Relaxed structures: Pnma Ni2Si(100) on F-43m CuI(110)

5 cells of Ni2Si(100) on 5 of CuI(110), with [02-1] along [1-11]; the film is strained by +1.9% and −3.9% in the plane and +1.5% along its normal. The learned potential PET-MAD placed the film on the substrate, for up to three pairs of terminations. DFT then relaxed up to 6 Å on each side of the interface, with the rest of the substrate held and the rest of the film rigid, and the same atoms of each slab alone.

The interface (45 Cu, 45 I, 100 Ni and 50 Si atoms), relaxed in r2SCAN+rVV10:
240
Lattice="-8.4643 5.9851 0 -4.2321 -11.9703 0 0 0 44.8" pbc="T T F"
I -10.597 -4.554 7.131
I -6.365 -4.554 7.131
I -2.132 -4.554 7.131
I -6.365 1.431 7.131
I -2.132 1.431 7.131
Cu -4.25 -11.303 8.322
Cu -8.482 -5.318 8.322
Cu -4.25 -5.318 8.322
Cu -8.482 0.667 8.322
Cu -4.25 0.667 8.322
Cu -6.327 -9.253 9.313
Cu -10.559 -3.268 9.313
Cu -6.327 -3.268 9.313
Cu -2.095 -3.268 9.313
Cu -6.327 2.718 9.313
I -8.451 -7.624 9.445
I -4.219 -7.624 9.445
I -8.451 -1.639 9.445
I -4.219 -1.639 9.445
I -8.451 4.346 9.445
Cu -8.458 -6.029 11.447
Cu -4.226 -6.029 11.447
Cu -8.458 -0.044 11.447
Cu -4.226 -0.044 11.447
Cu -8.458 5.941 11.447
I -10.576 -4.537 11.569
I -6.344 -4.537 11.569
I -2.112 -4.537 11.569
I -6.344 1.448 11.569
I -2.112 1.448 11.569
Cu -6.348 -8.978 13.643
I -8.464 -7.481 13.643
I -4.232 -7.481 13.643
Cu -10.58 -2.993 13.643
Cu -6.348 -2.993 13.643
Cu -2.116 -2.993 13.643
I -8.464 -1.496 13.643
I -4.232 -1.496 13.643
Cu -6.348 2.993 13.643
I -8.464 4.489 13.643
Cu -8.464 -5.985 15.759
Cu -4.232 -5.985 15.759
I -10.58 -4.489 15.759
I -6.348 -4.489 15.759
I -2.116 -4.489 15.759
Cu -8.464 0 15.759
Cu -4.232 0 15.759
Cu 0 0 15.759
I -6.348 1.496 15.759
I -2.116 1.496 15.759
Cu -6.348 -8.978 17.875
I -8.464 -7.481 17.875
I -4.232 -7.481 17.875
Cu -10.58 -2.993 17.875
Cu -6.348 -2.993 17.875
Cu -2.116 -2.993 17.875
I -8.464 -1.496 17.875
I -4.232 -1.496 17.875
Cu -6.348 2.993 17.875
I -8.464 4.489 17.875
I -10.59 -4.484 19.932
I -6.349 1.385 19.902
I -2.154 1.442 19.919
Cu -4.222 -6 20.017
Cu -8.451 -5.942 19.955
I -6.327 -4.479 19.97
I -2.091 -4.52 19.97
Cu -0.008 -0.016 20.012
Cu -4.228 -0.151 20.149
Cu -8.481 -0.112 20.107
Cu -6.48 3.151 21.745
Cu -6.381 -8.77 21.808
Cu -10.531 -2.764 21.828
I -8.568 -7.448 22.001
Cu -2.038 -2.97 22.045
Cu -6.295 -2.965 22.066
I -4.229 -7.429 22.165
I -8.514 4.598 22.158
I -8.378 -1.483 22.297
I -4.188 -1.549 22.334
I -6.112 1.601 23.816
I -2.397 1.616 23.846
I -6.585 -4.922 23.867
I -10.773 -4.462 23.854
I -1.962 -4.628 23.992
Cu -4.519 -10.759 25.237
Cu -5.451 -7.051 25.213
Cu -7.475 -0.073 25.203
Cu -9.769 -6.042 25.634
Cu -3.857 -1.176 25.661
Ni -6.532 -9.179 26.132
Ni -9.195 1.566 26.215
Ni -7.401 -5.542 26.295
Si -6.036 -1.701 26.323
Si -6.997 2.05 26.398
Si -7.726 5.374 26.392
Si -4.301 -8.713 26.513
Si -8.149 -7.638 26.472
Si -5.158 -5.084 26.486
Si -2.262 -2.808 26.515
Ni -8.283 -1.973 26.486
Ni -1.503 -0.73 26.465
Si -9.898 -0.419 26.858
Ni -5.368 0.448 26.947
Si -3.119 0.805 26.875
Ni -3.649 -6.681 27.037
Ni -11.233 -4.419 26.991
Si -8.966 -4.015 26.966
Ni -6.087 3.96 27.004
Ni -4.405 -3.13 27.06
Ni -6.046 -7.211 27.649
Ni -8.544 3.537 27.588
Ni -5.135 -10.688 27.675
Ni -6.764 -3.569 27.663
Ni -7.703 0.079 27.658
Ni -2.498 -4.63 28.04
Ni -10.195 -2.343 28.009
Ni -4.141 2.542 27.96
Ni -9.21 -5.998 28.055
Ni -3.323 -1.153 28.123
Ni -11.654 -6.352 28.682
Ni -5.764 -1.52 28.682
Ni -6.562 2.057 28.676
Ni -4.063 -8.703 28.772
Si -7.11 -5.514 28.847
Ni -4.899 -5.116 28.759
Si -7.982 -1.921 28.849
Si -6.274 -9.084 28.894
Si -1.165 -0.726 28.851
Si -8.81 1.681 28.876
Si -10.915 -4.314 29.23
Si -4.962 0.5 29.178
Si -3.29 -6.671 29.284
Si -4.149 -3.081 29.314
Si -5.818 4.067 29.277
Ni -7.853 -7.529 29.524
Ni -8.693 -3.954 29.483
Ni -1.913 -2.735 29.523
Ni -9.543 -0.349 29.465
Ni -2.759 0.861 29.472
Ni -4.583 -10.725 30.134
Ni -5.459 -7.1 30.147
Ni -6.308 -3.513 30.149
Ni -7.122 0.077 30.114
Ni -7.965 3.653 30.118
Ni -9.884 -5.971 30.531
Ni -10.713 -2.393 30.529
Ni -3.979 -1.153 30.547
Ni -4.784 2.374 30.515
Ni -3.097 -4.775 30.55
Ni -8.303 -1.969 31.138
Ni -1.535 -0.772 31.145
Ni -9.141 1.617 31.149
Ni -6.608 -9.153 31.166
Ni -7.459 -5.559 31.15
Si -4.396 -8.782 31.374
Si -12.021 -6.397 31.386
Si -5.25 -5.187 31.385
Si -6.103 -1.595 31.385
Si -6.932 1.989 31.378
Si -8.204 -7.59 31.765
Si -9.051 -3.999 31.765
Si -2.279 -2.802 31.765
Si -9.897 -0.408 31.765
Si -3.126 0.789 31.765
Ni -3.651 -6.758 31.978
Ni -11.269 -4.364 31.978
Ni -4.498 -3.167 31.978
Ni -5.344 0.424 31.978
Ni -6.191 4.015 31.978
Ni -5.202 -10.743 32.624
Ni -6.048 -7.152 32.624
Ni -6.895 -3.561 32.624
Ni -7.741 0.03 32.624
Ni -8.588 3.622 32.624
Ni -9.237 -5.91 33.003
Ni -2.465 -4.713 33.003
Ni -10.083 -2.319 33.003
Ni -3.312 -1.122 33.003
Ni -4.158 2.47 33.003
Ni -4.04 -8.719 33.623
Ni -11.658 -6.325 33.623
Ni -4.886 -5.128 33.623
Ni -5.733 -1.537 33.623
Ni -6.579 2.054 33.623
Si -6.251 -9.078 33.928
Si -7.097 -5.487 33.928
Si -7.944 -1.896 33.928
Si -1.172 -0.699 33.928
Si -8.79 1.695 33.928
Si -3.309 -6.707 34.258
Si -10.927 -4.313 34.258
Si -4.156 -3.116 34.258
Si -5.002 0.475 34.258
Si -5.849 4.066 34.258
Ni -7.85 -7.52 34.526
Ni -8.697 -3.929 34.526
Ni -1.925 -2.731 34.526
Ni -9.543 -0.337 34.526
Ni -2.772 0.86 34.526
Ni -4.607 -10.682 35.081
Ni -5.454 -7.091 35.081
Ni -6.3 -3.5 35.081
Ni -7.146 0.091 35.081
Ni -7.993 3.682 35.081
Ni -9.775 -5.975 35.392
Ni -3.003 -4.778 35.392
Ni -10.621 -2.384 35.392
Ni -3.85 -1.187 35.392
Ni -4.696 2.404 35.392
Ni -6.541 -9.189 36.198
Ni -7.387 -5.598 36.198
Ni -8.234 -2.007 36.198
Ni -1.462 -0.81 36.198
Ni -9.08 1.584 36.198
Ni -3.567 -6.795 36.665
Ni -11.185 -4.401 36.665
Ni -4.413 -3.204 36.665
Ni -5.26 0.388 36.665
Ni -6.106 3.979 36.665
Si -4.326 -8.828 36.857
Si -8.105 -7.601 36.901
Si -11.943 -6.434 36.857
Si -5.172 -5.237 36.857
Si -8.951 -4.01 36.901
Si -2.18 -2.813 36.901
Si -6.018 -1.646 36.857
Si -9.797 -0.418 36.901
Si -3.026 0.778 36.901
Si -6.865 1.945 36.857
Ni -5.079 -10.835 37.485
Ni -5.925 -7.244 37.485
Ni -6.772 -3.653 37.485
Ni -7.618 -0.062 37.485
Ni -8.465 3.529 37.485
Ni -9.532 -5.986 37.73
Ni -2.76 -4.789 37.73
Ni -10.378 -2.394 37.73
Ni -3.607 -1.197 37.73
Ni -4.453 2.394 37.73

The strained slab of Pnma Ni2Si(100) alone (100 Ni and 50 Si atoms), relaxed in r2SCAN+rVV10:
150
Lattice="-8.4643 5.9851 0 -4.2321 -11.9703 0 0 0 25.6" pbc="T T F"
Ni -6.49 -9.134 7.167
Si -4.236 -8.778 7.191
Si -11.855 -6.384 7.191
Ni -7.337 -5.543 7.167
Si -5.083 -5.187 7.191
Ni -8.183 -1.952 7.167
Si -5.929 -1.596 7.191
Ni -1.412 -0.755 7.167
Ni -9.029 1.639 7.167
Si -6.775 1.995 7.191
Si -8.076 -7.573 7.59
Si -8.922 -3.981 7.59
Si -2.151 -2.785 7.59
Si -9.769 -0.39 7.59
Si -2.997 0.807 7.59
Ni -3.526 -6.748 7.71
Ni -11.144 -4.354 7.71
Ni -4.373 -3.157 7.71
Ni -5.219 0.434 7.71
Ni -6.066 4.025 7.71
Ni -4.997 -10.721 8.305
Ni -5.843 -7.13 8.306
Ni -6.69 -3.539 8.305
Ni -7.536 0.052 8.306
Ni -8.383 3.643 8.306
Ni -9.307 -5.917 8.7
Ni -2.535 -4.72 8.7
Ni -10.153 -2.326 8.7
Ni -3.381 -1.129 8.7
Ni -4.228 2.462 8.699
Si -6.271 -9.093 9.53
Ni -4.051 -8.705 9.486
Ni -11.669 -6.311 9.486
Si -7.118 -5.501 9.53
Ni -4.897 -5.114 9.486
Si -7.964 -1.91 9.53
Ni -5.744 -1.523 9.486
Si -1.193 -0.713 9.53
Si -8.81 1.681 9.53
Ni -6.59 2.069 9.486
Si -3.29 -6.678 9.984
Si -10.908 -4.284 9.984
Si -4.136 -3.087 9.984
Si -4.983 0.504 9.984
Si -5.829 4.095 9.984
Ni -7.833 -7.525 10.148
Ni -8.679 -3.934 10.148
Ni -1.907 -2.737 10.148
Ni -9.525 -0.343 10.148
Ni -2.754 0.854 10.148
Ni -4.61 -10.702 10.845
Ni -5.456 -7.11 10.845
Ni -6.302 -3.519 10.845
Ni -7.149 0.072 10.845
Ni -7.995 3.663 10.845
Ni -9.858 -5.963 11.239
Ni -3.087 -4.766 11.239
Ni -10.704 -2.372 11.239
Ni -3.933 -1.175 11.239
Ni -4.779 2.416 11.239
Ni -6.593 -9.152 11.828
Ni -7.44 -5.561 11.828
Ni -8.286 -1.97 11.828
Ni -1.514 -0.773 11.828
Ni -9.132 1.621 11.828
Si -4.385 -8.775 12.078
Si -12.003 -6.381 12.078
Si -5.231 -5.184 12.078
Si -6.078 -1.593 12.078
Si -6.924 1.998 12.078
Si -8.181 -7.584 12.461
Si -9.027 -3.993 12.461
Si -2.256 -2.796 12.461
Si -9.873 -0.402 12.461
Si -3.102 0.795 12.461
Ni -3.628 -6.751 12.674
Ni -11.245 -4.357 12.674
Ni -4.474 -3.16 12.674
Ni -5.32 0.431 12.674
Ni -6.167 4.022 12.674
Ni -5.178 -10.736 13.32
Ni -6.024 -7.145 13.32
Ni -6.871 -3.554 13.32
Ni -7.717 0.037 13.32
Ni -8.564 3.628 13.32
Ni -9.213 -5.903 13.699
Ni -2.441 -4.706 13.699
Ni -10.059 -2.312 13.699
Ni -3.288 -1.115 13.699
Ni -4.134 2.476 13.699
Ni -4.016 -8.713 14.319
Ni -11.634 -6.319 14.319
Ni -4.862 -5.122 14.319
Ni -5.709 -1.531 14.319
Ni -6.555 2.06 14.319
Si -6.227 -9.072 14.624
Si -7.073 -5.481 14.624
Si -7.92 -1.89 14.624
Si -1.148 -0.693 14.624
Si -8.766 1.701 14.624
Si -3.285 -6.701 14.954
Si -10.903 -4.307 14.954
Si -4.132 -3.11 14.954
Si -4.978 0.481 14.954
Si -5.825 4.072 14.954
Ni -7.826 -7.513 15.223
Ni -8.673 -3.922 15.223
Ni -1.901 -2.725 15.223
Ni -9.519 -0.331 15.223
Ni -2.748 0.866 15.223
Ni -4.583 -10.676 15.777
Ni -5.43 -7.085 15.777
Ni -6.276 -3.494 15.777
Ni -7.123 0.097 15.777
Ni -7.969 3.688 15.777
Ni -9.751 -5.969 16.088
Ni -2.98 -4.772 16.088
Ni -10.597 -2.378 16.088
Ni -3.826 -1.181 16.088
Ni -4.672 2.41 16.088
Ni -6.517 -9.183 16.894
Ni -7.364 -5.592 16.894
Ni -8.21 -2.001 16.894
Ni -1.439 -0.804 16.894
Ni -9.056 1.59 16.894
Ni -3.543 -6.788 17.361
Ni -11.161 -4.394 17.361
Ni -4.389 -3.197 17.361
Ni -5.236 0.394 17.361
Ni -6.082 3.985 17.361
Si -4.302 -8.821 17.553
Si -8.081 -7.594 17.597
Si -11.92 -6.427 17.553
Si -5.148 -5.23 17.553
Si -8.927 -4.003 17.597
Si -2.156 -2.806 17.597
Si -5.995 -1.639 17.553
Si -9.774 -0.412 17.597
Si -3.002 0.785 17.597
Si -6.841 1.952 17.553
Ni -5.055 -10.828 18.181
Ni -5.902 -7.237 18.181
Ni -6.748 -3.646 18.181
Ni -7.594 -0.055 18.181
Ni -8.441 3.536 18.181
Ni -9.508 -5.979 18.426
Ni -2.737 -4.782 18.426
Ni -10.354 -2.388 18.426
Ni -3.583 -1.191 18.426
Ni -4.429 2.4 18.426
